Relaxed structures from a DFT study of a Si dangling bond (backed by two Si and one Ge, a model of the Pb1 centre) near the interface of SiO2 on Si0.75Ge0.25(001) strained to Si

They can include metastable forms and reference structures, such as a clean host or a free molecule. Learned potentials proposed many of the starting structures, and made any amorphous part.

A reaction's end (Ge20H7O70Si113, net moment 1 μB), relaxed in r2SCAN:
210
Lattice="10.8886 0 0 0 10.8886 0 0.5327 0.1803 30.2467" pbc="T T T"
O 2.815 8.216 0.138
O 8.331 2.727 0.238
Si 4.404 4.131 0.634
Si 1.654 7.123 0.58
Si 3.939 9.337 0.612
Si 1.286 1.308 0.703
Si 7.455 7.401 0.746
Si 9.149 9.123 0.735
Si 7.255 1.585 0.755
Si 9.444 3.801 0.824
Si 2.808 5.434 1.833
Si 5.582 8.224 1.929
Si 2.832 0.062 1.954
Si 5.689 2.79 2.047
Si 8.323 5.547 1.954
Si 0.099 8.224 1.957
Si 8.296 10.869 2.084
Si 0.048 2.633 2.168
Si 4.203 6.796 3.243
Si 4.217 1.425 3.313
Si 1.5 4.094 3.31
Si 1.474 9.578 3.328
Si 7.003 4.175 3.387
Si 9.7 6.827 3.364
Si 6.852 9.572 3.395
Si 9.615 1.3 3.507
Si 2.871 8.195 4.638
Si 2.877 2.781 4.698
Ge 5.533 5.47 4.729
Si 8.296 8.209 4.698
Ge 5.509 0.043 4.777
Si 8.312 2.779 4.766
Ge 0.138 5.433 4.75
Ge 0.127 10.843 4.827
Ge 1.52 1.417 6.139
Si 4.19 4.102 6.143
Ge 1.535 6.859 6.114
Ge 6.942 6.862 6.133
Si 4.153 9.522 6.126
Ge 6.93 1.435 6.161
Si 9.659 4.081 6.168
Si 9.61 9.501 6.177
Si 11.013 2.747 7.543
Si 5.548 2.781 7.535
Si 2.867 5.471 7.524
Si 8.299 5.452 7.51
Si 5.54 8.216 7.515
Si 11.003 8.177 7.518
Si 2.842 10.892 7.521
Si 8.292 10.911 7.53
Si 4.183 1.405 8.854
Si 9.639 1.391 8.903
Si 1.507 4.097 8.876
Si 6.944 4.107 8.891
Si 9.65 6.814 8.867
Si 4.199 6.854 8.897
Si 1.475 9.533 8.881
Si 6.913 9.561 8.876
Si 2.874 2.765 10.245
Si 8.292 8.188 10.199
Si 8.304 2.771 10.278
Ge 11.002 5.43 10.261
Ge 5.561 5.462 10.28
Si 2.843 8.216 10.273
Ge 5.52 10.933 10.253
Ge 10.99 10.879 10.287
Si 9.592 9.486 11.637
Ge 1.53 1.401 11.658
Ge 6.894 1.439 11.679
Si 4.194 4.095 11.678
Si 9.657 4.091 11.696
Ge 1.506 6.809 11.682
Ge 6.97 6.863 11.673
Si 4.16 9.592 11.669
Si 11.047 2.746 13.038
Si 10.927 8.124 13.017
Si 5.553 8.262 12.982
Si 8.214 10.841 12.969
Si 5.532 2.807 13.117
Si 2.89 5.437 13.087
Si 8.329 5.47 13.072
Si 2.852 10.935 13.114
Si 9.613 1.312 14.221
Si 1.409 9.475 14.308
Si 4.259 6.916 14.354
Si 6.874 9.553 14.421
Si 4.203 1.445 14.521
Si 1.542 4.05 14.451
Si 6.955 4.177 14.455
Si 9.625 6.817 14.509
Si 8.308 2.65 15.582
Si 10.874 10.785 15.589
Si 2.807 8.206 15.674
Ge 11.051 5.412 15.824
Ge 5.756 5.763 15.822
Si 8.255 8.25 15.813
Si 3.072 2.961 15.949
Ge 5.581 10.953 15.889
O 1.015 0.951 16.294
Si 7.293 1.231 17.12
Si 4.191 4.647 17.075
Si 1.792 6.629 17.066
Si 3.948 9.656 17.074
Si 9.389 9.804 17.102
Si 0.941 1.974 17.539
O 2.495 2.471 17.458
Ge 6.901 7.209 17.488
Si 10.555 3.896 17.582
O 3.012 5.668 17.601
O 8.361 10.981 17.634
H 3.008 10.573 17.775
H 9.13 3.687 17.894
O 6.782 2.092 18.406
O 4.997 4.074 18.371
O 1.063 7.317 18.359
O 9.932 9.036 18.455
Si 5.295 8.58 18.6
O 0.475 1.129 18.843
O 0.519 4.379 18.921
Si 6.291 3.463 19.109
Si 10.607 7.729 19.14
O 7.522 4.529 19.194
O 9.568 6.453 19.151
Si 7.975 6.088 19.38
O 5.919 9.845 19.463
H 10.987 4.949 19.57
O 4.686 7.544 19.732
Si 10.971 1.144 20.409
O 5.826 3.116 20.6
O 9.36 1.053 20.677
O 11.027 8.092 20.659
O 4.676 0.781 21.049
O 7.77 6.403 20.977
Si 5.637 10.379 20.971
O 0.74 10.688 21.037
O 0.642 2.487 21.073
O 3.248 2.936 21.251
Si 4.517 7.649 21.345
Si 4.72 2.341 21.477
O 7.055 10.809 21.589
O 1.558 4.9 21.705
O 3.004 7.215 21.722
Si 10.948 9.361 21.661
Si 8.612 0.187 21.841
O 4.892 9.174 21.774
Si 1.79 3.28 21.869
O 9.374 9.649 21.939
O 5.499 6.648 22.138
Si 7.006 6.137 22.393
Si 2.335 6.018 22.583
O 7.013 4.571 22.834
O 5.232 2.548 23.002
O 0.817 9.059 23.044
O 8.757 0.97 23.241
O 3.517 5.214 23.344
O 1.625 2.777 23.392
O 7.637 6.994 23.616
O 1.38 6.617 23.734
Si 6.243 3.522 23.816
H 2.088 3.228 24.106
Si 0.66 7.975 24.226
O 10.005 7.645 24.452
Si 8.128 1.222 24.7
O 7.257 2.585 24.651
O 5.398 4.386 24.896
Si 3.969 5.128 24.884
Si 8.55 7.209 24.935
O 7.218 10.824 25.133
O 4.085 6.599 25.53
O 2.803 4.225 25.568
O 1.289 8.537 25.586
O 9.367 1.448 25.713
O 8.652 5.805 25.753
O 7.988 8.394 25.899
O 5.466 8.855 25.936
H 2.774 10.552 25.992
Si 6.91 9.583 26.14
O 0.774 2.733 26.388
Si 4.571 7.684 26.633
Si 2.129 9.414 26.655
Si 10.174 2.252 26.853
Si 2.055 3.596 26.855
O 9.348 3.609 27.202
Si 8.956 5.186 27.22
O 3.271 8.414 27.268
O 3.118 2.632 27.592
O 6.946 10.213 27.639
O 5.284 4.179 27.652
O 5.431 6.856 27.742
O 1.651 4.82 27.821
O 1.125 9.977 27.796
O 10.186 6.037 27.883
O 5.383 1.471 27.958
O 10.365 1.203 28.08
O 7.612 5.354 28.096
Si 4.576 2.839 28.253
Si 6.025 5.466 28.333
Si 6.165 0.257 28.708
Si 0.578 5.564 28.768
Si 11.036 10.791 28.794
O 9.923 9.772 29.402
O 1.361 6.779 29.494
O 5.111 10.216 29.517
H 7.705 7.35 29.557
O 7.225 0.96 29.696
O 4.436 3.13 29.842
O 10.909 4.492 29.833
O 5.746 5.4 29.935
H 2.341 2.441 29.967
O 0.958 0.378 30.104

A reaction's end (Ge20H7O70Si113, net moment 1 μB), relaxed in r2SCAN:
210
Lattice="10.8886 0 0 0 10.8886 0 0.5327 0.1803 30.2467" pbc="T T T"
O 2.829 8.206 0.144
O 8.342 2.718 0.243
Si 4.418 4.129 0.644
Si 1.672 7.114 0.6
Si 3.949 9.326 0.633
Si 1.3 1.29 0.714
Si 7.265 1.577 0.767
Si 9.455 3.786 0.841
Si 7.47 7.387 0.766
Si 9.157 9.113 0.754
Si 2.826 5.426 1.85
Si 5.594 8.212 1.944
Si 2.841 0.046 1.973
Si 8.338 5.531 1.971
Si 0.111 8.212 1.971
Si 5.698 2.78 2.057
Si 8.305 10.859 2.099
Si 0.061 2.614 2.179
Si 4.231 1.412 3.324
Si 1.518 4.076 3.317
Si 4.218 6.786 3.262
Si 1.487 9.56 3.347
Si 7.017 4.159 3.402
Si 9.716 6.813 3.378
Si 6.867 9.557 3.409
Si 9.627 1.287 3.524
Si 2.892 2.766 4.705
Ge 5.547 5.454 4.745
Si 2.884 8.178 4.654
Si 8.312 8.193 4.704
Si 8.324 2.763 4.781
Ge 0.152 5.412 4.759
Ge 0.139 10.826 4.842
Ge 5.519 10.914 4.788
Ge 1.55 6.837 6.13
Ge 6.963 6.848 6.147
Si 4.166 9.503 6.142
Ge 1.54 1.401 6.151
Ge 6.943 1.414 6.177
Si 4.204 4.082 6.154
Si 9.675 4.061 6.183
Si 9.622 9.479 6.188
Si 5.555 2.759 7.548
Si 2.88 5.442 7.537
Si 8.316 5.43 7.522
Si 5.552 8.196 7.526
Si 11.01 8.153 7.527
Si 2.859 10.871 7.533
Si 8.303 10.883 7.542
Si 0.137 2.723 7.553
Si 4.198 1.381 8.873
Si 9.647 1.37 8.907
Si 1.526 4.062 8.888
Si 6.963 4.08 8.895
Si 4.211 6.831 8.902
Si 9.658 6.796 8.882
Si 1.489 9.508 8.88
Si 6.928 9.534 8.892
Si 8.299 8.162 10.215
Si 2.887 2.732 10.265
Si 8.312 2.741 10.276
Ge 5.572 5.43 10.279
Ge 11.009 5.392 10.258
Si 2.857 8.195 10.259
Ge 10.992 10.845 10.284
Ge 5.537 10.908 10.269
Si 9.595 9.464 11.649
Ge 1.534 1.359 11.668
Ge 6.915 1.415 11.704
Si 4.223 4.057 11.688
Si 9.66 4.054 11.693
Ge 1.525 6.779 11.66
Ge 6.974 6.83 11.689
Si 4.163 9.564 11.668
Si 11.037 2.709 13.03
Si 10.928 8.077 12.979
Si 5.544 8.234 12.983
Si 8.24 10.815 12.996
Si 5.533 2.77 13.145
Si 2.919 5.417 13.057
Si 8.33 5.414 13.073
Si 2.855 10.882 13.119
Si 9.632 1.28 14.265
Si 1.411 9.395 14.28
Si 1.573 4.025 14.389
Si 4.253 6.891 14.361
Si 6.87 9.521 14.417
Si 4.186 1.406 14.532
Si 6.969 4.131 14.484
Si 9.627 6.791 14.471
Si 10.897 10.694 15.566
Si 8.344 2.634 15.693
Si 2.789 8.156 15.698
Ge 11.095 5.41 15.776
Ge 5.753 5.733 15.817
Si 8.261 8.209 15.779
Si 3.051 2.953 15.915
Ge 5.559 10.903 15.899
O 1.151 0.728 16.322
Si 10.191 3.501 16.815
Si 7.283 1.134 17.149
Si 4.198 4.6 17.057
Si 1.809 6.559 17.111
Si 3.928 9.613 17.103
Si 9.398 9.737 17.074
Si 0.893 1.891 17.402
O 2.372 2.552 17.43
Ge 6.884 7.208 17.467
O 3.01 5.582 17.652
O 8.361 10.889 17.656
H 3.018 10.529 17.843
O 5.014 3.99 18.341
O 1.061 7.144 18.446
O 9.96 8.936 18.407
O 6.833 2.022 18.463
O 9.903 3.857 18.585
Si 5.309 8.575 18.618
O 11.211 1.217 18.756
H 8.924 3.859 18.853
H 10.185 4.766 18.852
Si 6.289 3.399 19.102
O 7.566 4.474 19.14
O 9.554 6.38 19.198
Si 10.609 7.666 19.164
Si 7.913 6.109 19.379
O 5.922 9.866 19.456
O 4.76 7.54 19.782
Si 10.933 1.239 20.345
O 5.848 3.144 20.614
O 9.34 1.2 20.709
O 11.004 8.124 20.66
O 0.691 2.599 20.899
O 0.697 10.764 20.946
O 4.648 0.823 21.003
O 7.69 6.353 20.971
Si 5.632 10.433 20.951
O 3.267 3.007 21.244
Si 4.546 7.697 21.387
Si 4.717 2.37 21.475
O 1.574 4.98 21.631
Si 10.919 9.439 21.607
O 7.036 10.923 21.558
O 3.02 7.287 21.726
Si 8.592 0.279 21.836
Si 1.787 3.361 21.803
O 4.913 9.232 21.781
O 9.342 9.732 21.855
O 5.499 6.712 22.236
Si 6.992 6.142 22.436
Si 2.317 6.087 22.557
O 6.98 4.577 22.868
O 5.22 2.543 23.002
O 0.781 9.166 22.997
O 8.736 0.996 23.266
O 1.528 2.835 23.303
O 3.462 5.26 23.344
O 7.712 6.993 23.603
O 1.321 6.701 23.662
Si 6.207 3.521 23.844
H 1.96 3.251 24.057
Si 0.662 8.08 24.188
O 10.014 7.779 24.492
Si 8.098 1.226 24.73
O 7.216 2.585 24.682
O 5.336 4.387 24.894
Si 3.912 5.14 24.887
Si 8.584 7.241 24.951
O 7.195 10.816 25.135
O 2.743 4.222 25.54
O 1.377 8.639 25.5
O 4.039 6.6 25.55
O 9.334 1.453 25.742
O 8.729 5.831 25.745
O 7.952 8.386 25.912
O 5.437 8.851 25.942
H 2.833 10.622 26.084
Si 6.881 9.581 26.154
O 0.761 2.71 26.39
Si 4.543 7.684 26.651
Si 2.147 9.463 26.664
Si 10.159 2.253 26.876
Si 2.036 3.588 26.854
O 9.354 3.627 27.208
Si 8.974 5.207 27.226
O 3.249 8.424 27.285
O 3.123 2.641 27.575
O 5.289 4.179 27.648
O 6.928 10.216 27.645
O 1.635 4.813 27.814
O 5.405 6.856 27.751
O 1.082 9.98 27.765
O 10.19 6.049 27.918
O 5.377 1.472 27.97
O 10.348 1.208 28.103
O 7.604 5.384 28.053
Si 4.574 2.845 28.256
Si 6.022 5.469 28.333
Si 6.159 0.26 28.727
Si 0.585 5.558 28.792
Si 11.026 10.789 28.804
O 9.923 9.768 29.417
O 1.386 6.762 29.509
O 5.11 10.215 29.533
H 7.721 7.335 29.576
O 7.231 0.961 29.7
O 4.429 3.143 29.84
O 10.919 4.476 29.844
O 5.768 5.389 29.935
H 2.358 2.425 29.981
O 0.984 0.364 30.091

A reaction's end (Ge20H7O70Si113, net moment 1 μB), relaxed in r2SCAN:
210
Lattice="10.8886 0 0 0 10.8886 0 0.5327 0.1803 30.2467" pbc="T T T"
O 2.831 8.222 0.145
O 8.345 2.735 0.239
Si 4.422 4.132 0.635
Si 1.671 7.127 0.583
Si 3.954 9.342 0.621
Si 1.304 1.308 0.703
Si 9.165 9.129 0.74
Si 7.271 1.589 0.755
Si 9.458 3.808 0.825
Si 7.471 7.407 0.75
Si 2.828 5.439 1.833
Si 5.599 8.231 1.935
Si 2.85 0.071 1.96
Si 8.338 5.554 1.957
Si 0.116 8.231 1.959
Si 5.707 2.796 2.05
Si 8.313 10.877 2.088
Si 0.063 2.637 2.166
Si 4.218 6.804 3.248
Si 4.234 1.435 3.318
Si 1.516 4.101 3.307
Si 1.489 9.588 3.332
Si 7.019 4.184 3.391
Si 9.715 6.839 3.365
Si 6.868 9.583 3.398
Si 9.63 1.311 3.512
Si 2.888 8.207 4.642
Si 2.893 2.794 4.699
Ge 0.156 5.446 4.746
Ge 5.549 5.481 4.734
Si 8.313 8.222 4.7
Ge 5.526 0.056 4.779
Si 8.33 2.793 4.773
Ge 0.143 10.855 4.832
Ge 1.537 1.432 6.142
Si 4.204 4.115 6.146
Ge 1.548 6.872 6.116
Ge 6.958 6.878 6.135
Si 4.169 9.538 6.13
Ge 6.944 1.449 6.165
Si 9.68 4.102 6.17
Si 9.623 9.515 6.18
Si 0.146 2.771 7.544
Si 5.561 2.795 7.54
Si 2.881 5.487 7.528
Si 8.319 5.472 7.513
Si 5.558 8.235 7.517
Si 11.017 8.191 7.52
Si 2.862 10.912 7.525
Si 8.306 10.928 7.534
Si 4.199 1.423 8.868
Si 9.651 1.421 8.895
Si 1.531 4.113 8.887
Si 6.962 4.125 8.886
Si 9.663 6.836 8.877
Si 4.214 6.873 8.895
Si 1.49 9.551 8.876
Si 6.927 9.58 8.885
Si 8.308 8.216 10.214
Ge 5.539 0.065 10.268
Si 2.902 2.788 10.269
Si 8.312 2.79 10.279
Ge 11.013 5.443 10.263
Ge 5.582 5.482 10.272
Si 2.86 8.237 10.268
Ge 11.008 10.914 10.266
Si 9.606 9.55 11.625
Ge 1.54 1.416 11.661
Ge 6.911 1.462 11.699
Si 4.244 4.117 11.695
Si 9.661 4.108 11.698
Ge 1.522 6.827 11.669
Ge 6.978 6.878 11.676
Si 4.17 9.611 11.675
Si 11.031 2.741 13.035
Si 10.947 8.177 12.966
Si 5.56 8.275 12.986
Si 8.24 10.883 13
Si 2.914 5.462 13.073
Si 8.333 5.483 13.079
Si 2.861 10.956 13.121
Si 5.574 2.835 13.164
Si 9.616 1.343 14.292
Si 1.419 9.483 14.3
Si 1.554 4.047 14.398
Si 4.267 6.933 14.365
Si 9.633 6.894 14.436
Si 6.882 9.57 14.418
Si 4.205 1.464 14.537
Si 7.014 4.189 14.527
Ge 11.159 5.563 15.641
Si 10.908 10.788 15.605
Si 2.822 8.237 15.685
Si 8.433 2.737 15.761
Ge 5.766 5.784 15.834
Si 8.277 8.279 15.805
Si 3.047 2.998 15.934
Ge 5.586 10.961 15.889
O 1.13 0.899 16.287
Si 7.281 1.223 17.129
Si 4.174 4.672 17.061
Si 1.795 6.662 17.064
Si 3.971 9.674 17.095
Si 9.407 9.815 17.126
Si 0.944 1.915 17.535
O 2.413 2.603 17.452
Si 9.975 3.334 17.462
H 10.19 4.805 17.537
Ge 6.921 7.228 17.479
O 2.977 5.663 17.602
O 8.351 10.97 17.655
H 3.046 10.595 17.81
O 6.692 2.079 18.397
O 4.941 4.09 18.376
O 1.047 7.267 18.375
O 9.94 9.015 18.462
Si 5.321 8.582 18.612
O 0.596 1.013 18.837
O 9.542 2.84 18.977
Si 6.231 3.463 19.092
O 7.498 4.52 19.133
O 9.558 6.449 19.178
Si 10.604 7.705 19.167
H 8.853 3.344 19.421
Si 7.971 6.091 19.368
O 5.958 9.831 19.483
O 4.714 7.534 19.734
Si 10.959 1.136 20.373
O 5.812 3.154 20.603
O 9.368 0.964 20.719
O 11.053 8.103 20.666
O 4.737 0.782 21.046
O 0.656 2.506 20.978
O 7.739 6.361 20.964
Si 5.666 10.359 20.994
O 0.746 10.709 21.076
O 3.252 2.893 21.279
Si 4.521 7.641 21.348
Si 4.737 2.336 21.49
O 1.589 4.883 21.672
O 3.01 7.197 21.71
Si 10.988 9.362 21.686
O 7.081 10.73 21.652
Si 1.777 3.261 21.844
O 4.875 9.17 21.774
Si 8.639 11.012 21.898
O 9.414 9.598 22.023
O 5.503 6.654 22.16
Si 7.006 6.128 22.4
Si 2.345 5.995 22.569
O 7.019 4.565 22.848
O 5.26 2.535 23.011
O 0.883 9.04 23.054
O 8.77 0.952 23.273
O 3.529 5.199 23.337
O 1.552 2.764 23.362
O 7.66 6.988 23.608
O 1.385 6.582 23.723
Si 6.256 3.515 23.833
H 2.016 3.197 24.085
Si 0.689 7.95 24.225
O 10.027 7.645 24.447
Si 8.136 1.217 24.725
O 7.274 2.586 24.672
O 5.4 4.377 24.905
Si 3.971 5.119 24.881
Si 8.572 7.209 24.929
O 7.216 10.827 25.154
O 4.087 6.59 25.532
O 2.803 4.216 25.561
O 1.315 8.492 25.596
O 9.372 1.439 25.744
O 8.673 5.807 25.752
O 8.005 8.393 25.891
O 5.48 8.841 25.936
H 2.775 10.531 25.976
Si 6.921 9.574 26.147
O 0.788 2.726 26.392
Si 4.582 7.673 26.633
Si 2.14 9.396 26.654
Si 10.19 2.252 26.867
Si 2.068 3.593 26.857
O 9.37 3.614 27.21
Si 8.977 5.191 27.22
O 3.29 8.411 27.278
O 3.137 2.632 27.592
O 5.31 4.171 27.656
O 5.444 6.847 27.74
O 6.957 10.196 27.651
O 1.667 4.816 27.824
O 1.133 9.97 27.787
O 10.206 6.043 27.882
O 5.4 1.466 27.961
O 10.391 1.21 28.1
O 7.633 5.359 28.097
Si 4.594 2.836 28.255
Si 6.045 5.462 28.333
Si 6.181 0.254 28.713
Si 0.596 5.568 28.768
Si 11.058 10.787 28.797
O 9.942 9.775 29.407
O 1.382 6.782 29.495
O 5.124 10.222 29.527
H 7.719 7.358 29.561
O 7.244 0.961 29.698
O 4.452 3.129 29.844
O 10.923 4.501 29.835
O 5.766 5.399 29.936
H 2.354 2.442 29.965
O 0.993 0.364 30.104

A reaction's end (Ge20H7O70Si113, net moment 1 μB), relaxed in r2SCAN:
210
Lattice="10.8886 0 0 0 10.8886 0 0.5327 0.1803 30.2467" pbc="T T T"
O 8.322 2.716 0.249
O 2.814 8.2 0.155
Si 4.405 4.117 0.64
Si 1.657 7.101 0.591
Si 3.933 9.324 0.632
Si 1.283 1.278 0.71
Si 9.141 9.111 0.745
Si 7.248 1.568 0.761
Si 9.442 3.783 0.832
Si 7.452 7.383 0.757
Si 2.814 5.42 1.846
Si 5.581 8.209 1.941
Si 2.827 0.044 1.975
Si 8.322 5.529 1.964
Si 0.095 8.206 1.96
Si 5.682 2.77 2.055
Si 8.29 10.855 2.095
Si 0.046 2.611 2.174
Si 4.214 1.408 3.329
Si 1.5 4.075 3.315
Si 4.203 6.782 3.258
Si 1.467 9.557 3.341
Si 6.999 4.156 3.395
Si 9.699 6.812 3.373
Si 6.85 9.557 3.408
Si 9.612 1.284 3.518
Si 2.874 2.767 4.711
Ge 5.533 5.453 4.742
Si 2.869 8.178 4.652
Si 8.296 8.193 4.709
Si 8.31 2.763 4.778
Ge 0.139 5.417 4.757
Ge 0.122 10.826 4.839
Ge 5.508 10.916 4.79
Ge 1.534 6.841 6.128
Ge 6.943 6.847 6.144
Si 4.152 9.507 6.14
Ge 1.516 1.403 6.151
Ge 6.929 1.417 6.175
Si 4.189 4.086 6.156
Si 9.66 4.067 6.178
Si 9.608 9.484 6.19
Si 5.546 2.764 7.549
Si 8.301 5.437 7.521
Si 2.868 5.455 7.541
Si 5.542 8.201 7.528
Si 11.003 8.161 7.53
Si 2.842 10.881 7.531
Si 8.291 10.894 7.546
Si 11.012 2.735 7.558
Si 4.181 1.389 8.871
Si 9.634 1.379 8.918
Si 1.51 4.08 8.895
Si 6.946 4.091 8.901
Si 4.202 6.839 8.912
Si 9.65 6.799 8.88
Si 1.475 9.523 8.888
Si 6.914 9.543 8.894
Si 8.295 8.171 10.218
Si 2.877 2.748 10.27
Si 8.294 2.754 10.297
Ge 5.569 5.446 10.292
Ge 11.002 5.416 10.275
Si 2.847 8.21 10.278
Ge 5.521 10.919 10.269
Ge 10.993 10.871 10.296
Si 9.593 9.485 11.644
Ge 1.529 1.383 11.684
Ge 6.879 1.425 11.708
Si 4.209 4.078 11.695
Si 9.654 4.073 11.706
Ge 1.509 6.808 11.681
Ge 6.976 6.839 11.695
Si 4.162 9.579 11.685
Si 10.938 8.13 13.016
Si 5.554 8.243 12.993
Si 8.216 10.83 12.985
Si 11.034 2.729 13.056
Si 2.903 5.442 13.074
Si 8.335 5.441 13.096
Si 2.858 10.92 13.141
Si 5.519 2.791 13.167
Si 9.601 1.294 14.249
Si 1.423 9.456 14.334
Si 1.547 4.063 14.425
Si 4.267 6.895 14.37
Si 6.876 9.53 14.426
Si 6.968 4.141 14.494
Si 9.645 6.819 14.494
Si 4.167 1.435 14.582
Si 10.893 10.776 15.603
Si 8.362 2.665 15.695
Si 2.815 8.171 15.705
Ge 11.087 5.444 15.825
Ge 5.767 5.745 15.835
Si 8.265 8.221 15.806
Ge 5.579 10.922 15.898
Si 2.999 2.987 15.983
O 1.016 0.955 16.328
Si 10.015 3.683 16.965
Si 7.3 1.158 17.142
Si 4.221 4.609 17.097
Si 1.832 6.589 17.13
Si 3.973 9.617 17.103
Si 9.418 9.754 17.096
Si 0.74 2.073 17.476
O 2.25 2.69 17.475
Ge 6.947 7.166 17.508
O 8.371 10.906 17.648
O 3.046 5.622 17.663
H 3.039 10.545 17.803
O 6.791 1.992 18.449
O 5.067 4.015 18.36
O 1.128 7.237 18.447
O 9.992 8.962 18.417
Si 5.359 8.571 18.622
O 11.153 1.244 18.782
Si 6.369 3.41 19.098
O 7.646 4.428 19.102
O 9.627 6.405 19.192
Si 10.647 7.679 19.171
Si 8.049 5.996 19.365
O 5.965 9.862 19.464
O 4.76 7.553 19.773
Si 10.91 1.269 20.374
O 5.906 3.142 20.609
O 11.049 8.153 20.664
O 9.331 1.228 20.772
O 0.693 2.632 20.899
O 7.745 6.287 20.948
O 4.666 0.83 20.982
Si 5.653 10.441 20.951
O 0.696 10.803 20.974
O 3.301 3.029 21.17
Si 4.749 2.383 21.438
Si 4.575 7.704 21.38
O 1.612 5.003 21.616
Si 10.928 9.46 21.609
O 7.038 10.936 21.593
Si 1.834 3.388 21.74
O 3.05 7.31 21.746
O 4.935 9.238 21.78
O 9.345 9.729 21.847
Si 8.595 0.277 21.874
O 5.541 6.71 22.201
Si 7.027 6.113 22.399
Si 2.335 6.109 22.556
O 6.975 4.566 22.88
O 5.186 2.566 22.986
O 0.777 9.189 23.012
O 8.755 0.938 23.328
O 1.615 2.852 23.261
O 3.469 5.279 23.358
O 1.312 6.708 23.649
O 7.743 6.973 23.575
H 10.778 3.336 23.812
Si 6.196 3.512 23.841
H 2.149 3.207 23.984
O 9.904 3.646 24.097
H 9.994 4.595 24.217
Si 0.661 8.09 24.186
O 10.019 7.78 24.514
O 7.157 2.544 24.695
Si 8.07 1.212 24.757
O 5.332 4.381 24.905
Si 3.91 5.13 24.899
Si 8.575 7.246 24.936
O 7.14 10.804 25.139
O 2.74 4.187 25.528
O 1.384 8.635 25.504
O 4.007 6.575 25.595
O 8.734 5.838 25.742
O 9.255 1.382 25.842
O 7.922 8.374 25.898
O 5.406 8.832 25.956
Si 6.849 9.568 26.148
H 2.829 10.622 26.106
O 0.749 2.668 26.385
Si 4.515 7.674 26.676
Si 2.136 9.461 26.674
Si 2.014 3.562 26.836
Si 10.133 2.248 26.876
O 9.354 3.63 27.233
Si 8.963 5.205 27.222
O 3.227 8.422 27.314
O 3.103 2.631 27.58
O 6.904 10.192 27.65
O 5.269 4.175 27.657
O 1.602 4.794 27.787
O 5.38 6.854 27.784
O 1.061 9.982 27.767
O 10.168 6.054 27.931
O 5.362 1.467 27.973
O 7.587 5.386 28.041
O 10.358 1.238 28.14
Si 4.555 2.838 28.254
Si 6.008 5.463 28.335
Si 6.144 0.25 28.72
Si 0.572 5.545 28.778
Si 11.011 10.796 28.806
O 9.901 9.774 29.415
O 1.387 6.742 29.499
O 5.091 10.217 29.54
H 7.701 7.331 29.569
O 7.216 0.949 29.699
O 4.408 3.133 29.843
O 10.916 4.471 29.847
O 5.77 5.371 29.943
H 2.334 2.406 29.968
O 0.971 0.332 30.113
